Relaxed structures: Fm-3m LuN(100) on P42/nmc HfO2(001)

5 cells of LuN(100) on 4 of HfO2(001), with [031] along [100]; the film is strained by −4.4% and −4.4% in the plane and +1.4% along its normal. The learned potential PET-MAD placed the film on the substrate, for up to three pairs of terminations. DFT then relaxed up to 6 Å on each side of the interface, with the rest of the substrate held and the rest of the film rigid, and the same atoms of each slab alone.

The strained slab of Fm-3m LuN(100) alone (50 Lu and 50 N atoms), relaxed in r2SCAN+rVV10:
100
Lattice="7.1284 0 0 0 7.1284 0 0 0 34.56" pbc="T T F"
N 3.009 0.384 6.594
Lu 0.87 1.097 6.551
N 5.86 1.81 6.594
Lu 3.721 2.523 6.551
N 1.583 3.236 6.594
Lu 6.573 3.948 6.551
N 4.434 4.661 6.594
Lu 2.296 5.374 6.55
N 0.157 6.087 6.594
Lu 5.147 6.8 6.551
Lu 3.008 0.384 8.907
N 0.87 1.097 8.9
Lu 5.86 1.81 8.907
N 3.721 2.523 8.9
Lu 1.583 3.235 8.907
N 6.573 3.948 8.9
Lu 4.434 4.661 8.907
N 2.296 5.374 8.9
Lu 0.157 6.087 8.907
N 5.147 6.8 8.9
N 3.008 0.384 11.305
Lu 0.87 1.097 11.305
N 5.86 1.81 11.305
Lu 3.721 2.523 11.305
N 1.582 3.235 11.305
Lu 6.572 3.948 11.305
N 4.434 4.661 11.305
Lu 2.295 5.374 11.305
N 0.157 6.087 11.305
Lu 5.147 6.8 11.305
Lu 3.008 0.384 13.695
N 0.87 1.097 13.695
Lu 5.86 1.81 13.695
N 3.721 2.523 13.695
Lu 1.582 3.235 13.695
N 6.572 3.948 13.695
Lu 4.434 4.661 13.695
N 2.295 5.374 13.695
Lu 0.157 6.087 13.695
N 5.147 6.8 13.695
N 3.008 0.384 16.086
Lu 0.87 1.097 16.086
N 5.86 1.81 16.086
Lu 3.721 2.523 16.086
N 1.582 3.235 16.086
Lu 6.572 3.948 16.086
N 4.434 4.661 16.086
Lu 2.295 5.374 16.086
N 0.157 6.087 16.086
Lu 5.147 6.8 16.086
Lu 3.008 0.384 18.476
N 0.87 1.097 18.476
Lu 5.86 1.81 18.476
N 3.721 2.523 18.476
Lu 1.582 3.235 18.476
N 6.572 3.948 18.476
Lu 4.434 4.661 18.476
N 2.295 5.374 18.476
Lu 0.157 6.087 18.476
N 5.147 6.8 18.476
N 3.008 0.384 20.866
Lu 0.87 1.097 20.866
N 5.86 1.81 20.866
Lu 3.721 2.523 20.866
N 1.582 3.235 20.866
Lu 6.572 3.948 20.866
N 4.434 4.661 20.866
Lu 2.295 5.374 20.866
N 0.157 6.087 20.866
Lu 5.147 6.8 20.866
Lu 3.008 0.384 23.256
N 0.87 1.097 23.256
Lu 5.86 1.81 23.256
N 3.721 2.523 23.256
Lu 1.582 3.235 23.256
N 6.572 3.948 23.256
Lu 4.434 4.661 23.256
N 2.295 5.374 23.256
Lu 0.157 6.087 23.256
N 5.147 6.8 23.256
N 3.01 0.386 25.642
Lu 0.87 1.095 25.63
N 5.861 1.811 25.642
Lu 3.721 2.521 25.63
N 1.584 3.237 25.642
Lu 6.573 3.947 25.63
N 4.435 4.663 25.642
Lu 2.296 5.373 25.63
N 0.158 6.088 25.642
Lu 5.147 6.798 25.63
Lu 3.01 0.384 27.981
N 0.873 1.099 27.961
Lu 5.861 1.81 27.981
N 3.724 2.524 27.961
Lu 1.584 3.235 27.981
N 6.576 3.95 27.961
Lu 4.436 4.661 27.981
N 2.299 5.376 27.961
Lu 0.158 6.087 27.981
N 5.15 6.801 27.961
